Relaxed structures from a DFT study of these cases:
- the reaction [C2H3O2]* + Ru(EtCp)2 → EtCp* + [C2H3O2]Ru(EtCp) (Ru(EtCp)2 = bis(ethylcyclopentadienyl)ruthenium) at a full inhibitor layer of acetic acid (bound by AcOH + OH* → C2H3O2* + H2O; 0.7 per nm²) on methylated amorphous SiO2 (a model of SiOCH), with 2.8 Si-CH3 and 1.4 OH per nm²
- the reaction O-H* + Ru(EtCp)2 → O-Ru(EtCp)* + EtCpH (Ru(EtCp)2 = bis(ethylcyclopentadienyl)ruthenium) at a full inhibitor layer of acetic acid (bound by AcOH + OH* → C2H3O2* + H2O; 0.7 per nm²) on methylated amorphous SiO2 (a model of SiOCH), with 2.8 Si-CH3 and 1.4 OH per nm²
- bis(ethylcyclopentadienyl)ruthenium adsorbed on a full inhibitor layer of acetic acid (bound by AcOH + OH* → C2H3O2* + H2O; 0.7 per nm²) on methylated amorphous SiO2 (a model of SiOCH), with 2.8 Si-CH3 and 1.4 OH per nm²

They can include metastable forms and reference structures, such as a clean host or a free molecule. Learned potentials proposed many of the starting structures, and made any amorphous part.

A molecule (C9H12O2Ru), relaxed in r2SCAN+rVV10:
24
C9H12O2Ru
C 1.151 -1.326 -3.476
C 0.932 -0.565 -2.196
O -0.356 -0.329 -1.949
O 1.829 -0.205 -1.465
H 2.211 -1.495 -3.64
H 0.725 -0.768 -4.311
H 0.622 -2.279 -3.43
Ru -1.238 0.55 -0.461
C -1.613 0.361 1.603
C -0.233 0.709 1.353
C 0.985 -0.065 1.731
C 0.797 -1.575 1.674
C -0.25 1.977 0.668
C -1.62 2.389 0.516
C -2.453 1.404 1.114
H -1.956 -0.554 2.06
H 1.793 0.227 1.058
H 1.28 0.236 2.745
H 0.505 -1.88 0.668
H 0.031 -1.917 2.373
H 1.727 -2.085 1.925
H 0.621 2.504 0.309
H -1.96 3.279 0.007
H -3.532 1.407 1.125

A molecule (C9H12O2Ru), relaxed in r2SCAN+rVV10:
24
C9H12O2Ru
C -1.646 0.109 -4.115
C -1.388 0.188 -2.648
O -1.648 -0.805 -1.893
O -0.883 1.236 -2.131
H -1.742 1.105 -4.541
H -2.531 -0.492 -4.31
H -0.794 -0.389 -4.585
Ru -0.896 0.284 -0.217
C -0.539 -0.887 1.509
C 0.606 -0.075 1.181
C 1.977 -0.575 0.877
C 2.817 -0.723 2.149
C 0.208 1.306 1.274
C -1.182 1.341 1.574
C -1.645 -0.02 1.723
H -0.561 -1.966 1.518
H 1.903 -1.538 0.365
H 2.466 0.117 0.186
H 2.35 -1.424 2.843
H 2.92 0.235 2.661
H 3.816 -1.092 1.913
H 0.842 2.157 1.075
H -1.793 2.227 1.656
H -2.66 -0.321 1.934
